Relaxed structures: In0.25Al0.75N/AlN on Al0.0625Ga0.9375N(0001)

Each layer is strained to the substrate's lattice, and an alloy is one quasirandom cell.

Bulk In0.25Al0.75N, strained in its (0001) plane (12 Al, 4 In and 16 N atoms), relaxed in r2SCAN+rVV10:
32
Lattice="6.354 0 0 -3.177 5.5027 0 0 0 10.4177" pbc="T T T"
N 1.714 0.844 0.571
N 4.638 0.862 0.628
N -0.019 3.812 0.589
N 3.181 3.659 0.696
Al -1.592 4.606 1.247
Al 1.579 4.6 1.239
In 0.014 1.833 1.278
Al 3.166 1.814 1.284
N -1.693 4.676 3.127
N 1.691 4.657 3.148
N 3.164 1.823 3.241
N 0.015 1.709 3.364
Al 4.775 0.91 3.848
Al 3.193 3.696 3.77
Al 1.577 0.89 3.898
In -0.018 3.703 3.95
N 4.897 0.98 5.721
N 3.334 3.755 5.652
N 1.48 0.833 5.83
N -0.113 3.595 6.076
Al -0.003 1.795 6.537
In 3.189 1.855 6.509
Al -1.613 4.586 6.539
In 1.654 4.591 6.577
N -0.014 1.807 8.507
N -1.63 4.579 8.476
N 3.175 1.846 8.644
N 1.6 4.579 8.698
Al 1.589 0.896 9.117
Al -0.03 3.674 9.107
Al 4.748 0.914 9.182
Al 3.184 3.665 9.213

A superlattice of the two layers (42 Al, 6 In and 48 N atoms), relaxed in r2SCAN:
96
Lattice="6.354 0 0 -3.177 5.5027 0 0 0 30.3195" pbc="T T T"
N 1.738 0.864 0.613
N 4.641 0.863 0.632
N 3.186 3.67 0.702
N 0.013 3.833 0.651
In 0.018 1.837 1.271
Al 3.183 1.83 1.299
Al -1.58 4.62 1.252
Al 1.602 4.615 1.27
N -1.687 4.684 3.143
N 1.71 4.671 3.181
N 3.18 1.835 3.266
N 0.024 1.717 3.375
Al 3.206 3.705 3.786
Al 1.586 0.899 3.898
Al 4.789 0.923 3.861
In -0.008 3.711 3.944
N 4.904 0.987 5.741
N 3.34 3.759 5.676
N 1.482 0.836 5.844
N -0.109 3.6 6.088
Al 0.003 1.802 6.54
In 3.19 1.856 6.51
Al -1.607 4.59 6.545
In 1.655 4.595 6.578
N -0.015 1.808 8.524
N -1.629 4.58 8.492
N 3.171 1.844 8.657
N 1.596 4.578 8.712
Al 1.586 0.895 9.123
Al -0.033 3.672 9.112
Al 4.745 0.914 9.177
Al 3.183 3.664 9.208
N 1.703 0.839 11.007
N 4.63 0.859 11.045
N -0.028 3.804 11.03
N 3.176 3.655 11.111
Al 1.58 4.597 11.638
In -0.002 1.819 11.706
Al 3.162 1.815 11.685
Al -1.609 4.599 11.668
N 1.7 4.661 13.548
N 3.161 1.826 13.644
N -1.726 4.667 13.564
N -0.011 1.691 13.816
Al 3.162 3.679 14.211
Al 1.587 0.897 14.289
Al 4.741 0.894 14.276
In -0.011 3.713 14.295
N 1.593 0.89 16.2
N 4.741 0.889 16.194
N 3.167 3.662 16.156
N -0.01 3.661 16.415
Al -0.01 1.794 16.793
Al 3.168 1.825 16.769
Al -1.618 4.578 16.824
Al 1.599 4.579 16.823
N -0.007 1.805 18.691
N 3.171 1.83 18.676
N -1.614 4.582 18.709
N 1.601 4.582 18.709
Al -0.006 3.655 19.226
Al 1.583 0.91 19.261
Al 4.759 0.91 19.262
Al 3.171 3.657 19.277
N -0.003 3.662 21.132
N 1.588 0.914 21.153
N 4.759 0.914 21.153
N 3.174 3.659 21.164
Al -0.003 1.833 21.708
Al 3.174 1.827 21.723
Al -1.587 4.58 21.708
Al 1.58 4.58 21.708
N 0 1.835 23.602
N 3.177 1.831 23.614
N -1.585 4.586 23.603
N 1.585 4.586 23.603
Al 1.586 0.917 24.17
Al 4.769 0.917 24.169
Al 0.001 3.667 24.169
Al 3.177 3.671 24.16
N 3.18 3.675 26.048
N 1.588 0.922 26.066
N 4.773 0.922 26.064
N 0.004 3.671 26.065
Al 0.003 1.841 26.641
Al 3.182 1.846 26.61
Al -1.59 4.586 26.62
Al 1.597 4.588 26.62
N 3.186 1.855 28.494
N -1.59 4.588 28.51
N 1.604 4.59 28.511
N 0.006 1.846 28.551
Al 1.623 0.919 29.061
Al 4.747 0.918 29.071
Al 0.008 3.705 29.082
Al 3.183 3.672 29.098

A superlattice of the two layers (41 Al, 7 In and 48 N atoms), relaxed in r2SCAN:
96
Lattice="6.354 0 0 -3.177 5.5027 0 0 0 30.3195" pbc="T T T"
N 0.023 1.706 0.607
N -1.687 4.672 0.606
N 1.707 4.656 0.648
N 3.176 1.833 0.718
Al 4.807 0.928 1.238
Al 3.207 3.699 1.229
Al 1.565 0.905 1.281
In -0.01 3.662 1.332
N 4.931 1.016 3.112
N 3.344 3.765 3.096
N 1.473 0.856 3.223
N -0.103 3.61 3.472
Al 0.012 1.821 3.942
In 3.199 1.854 3.881
Al -1.601 4.607 3.925
In 1.657 4.62 3.945
N -0.002 1.824 5.904
N -1.615 4.598 5.862
N 3.186 1.858 6.024
N 1.61 4.596 6.076
Al 1.603 0.911 6.487
Al 4.756 0.928 6.55
Al -0.018 3.693 6.473
Al 3.195 3.68 6.571
N 1.722 0.854 8.358
N 4.643 0.873 8.414
N -0.012 3.827 8.376
N 3.188 3.67 8.475
In 0.021 1.845 9.035
Al 3.172 1.827 9.048
Al -1.587 4.616 9.013
Al 1.588 4.61 9.002
N -1.695 4.681 10.894
N 1.698 4.663 10.915
N 3.166 1.831 11.007
N 0.017 1.715 11.128
Al 3.194 3.699 11.525
Al 1.58 0.896 11.642
Al 4.775 0.917 11.591
In -0.016 3.712 11.687
N 3.331 3.748 13.415
N 4.889 0.98 13.466
N 1.479 0.828 13.575
N -0.118 3.594 13.819
Al -0.005 1.791 14.251
In 3.183 1.845 14.252
Al -1.614 4.585 14.274
In 1.645 4.592 14.304
N -0.02 1.792 16.203
N -1.63 4.574 16.214
N 3.166 1.823 16.403
N 1.583 4.572 16.437
Al 1.555 0.892 16.846
Al -0.039 3.635 16.813
Al 4.767 0.911 16.897
Al 3.178 3.66 16.909
N 1.565 0.896 18.741
N -0.03 3.644 18.722
N 4.763 0.913 18.774
N 3.177 3.658 18.782
Al -0.011 1.824 19.321
Al 3.162 1.818 19.305
Al -1.596 4.572 19.322
Al 1.569 4.569 19.289
N -0.005 1.827 21.203
N 3.165 1.821 21.195
N -1.592 4.577 21.204
N 1.574 4.573 21.184
Al 4.757 0.904 21.746
Al 3.166 3.659 21.745
Al 1.582 0.908 21.76
Al -0.005 3.66 21.76
N 1.583 0.91 23.645
N 4.763 0.909 23.635
N -0.003 3.662 23.644
N 3.172 3.664 23.634
Al -0.005 1.829 24.198
Al 3.175 1.83 24.187
Al -1.593 4.578 24.198
Al 1.586 4.58 24.199
N -0.002 1.833 26.086
N 3.18 1.834 26.068
N -1.588 4.581 26.087
N 1.589 4.583 26.087
Al 1.596 0.919 26.626
Al 4.76 0.918 26.638
Al 0.002 3.667 26.648
Al 3.177 3.66 26.639
N 1.605 0.926 28.503
N 4.76 0.923 28.524
N 0.008 3.672 28.545
N 3.18 3.659 28.526
Al 0.013 1.819 29.062
Al 3.176 1.832 29.112
Al -1.594 4.604 29.062
Al 1.607 4.596 29.085
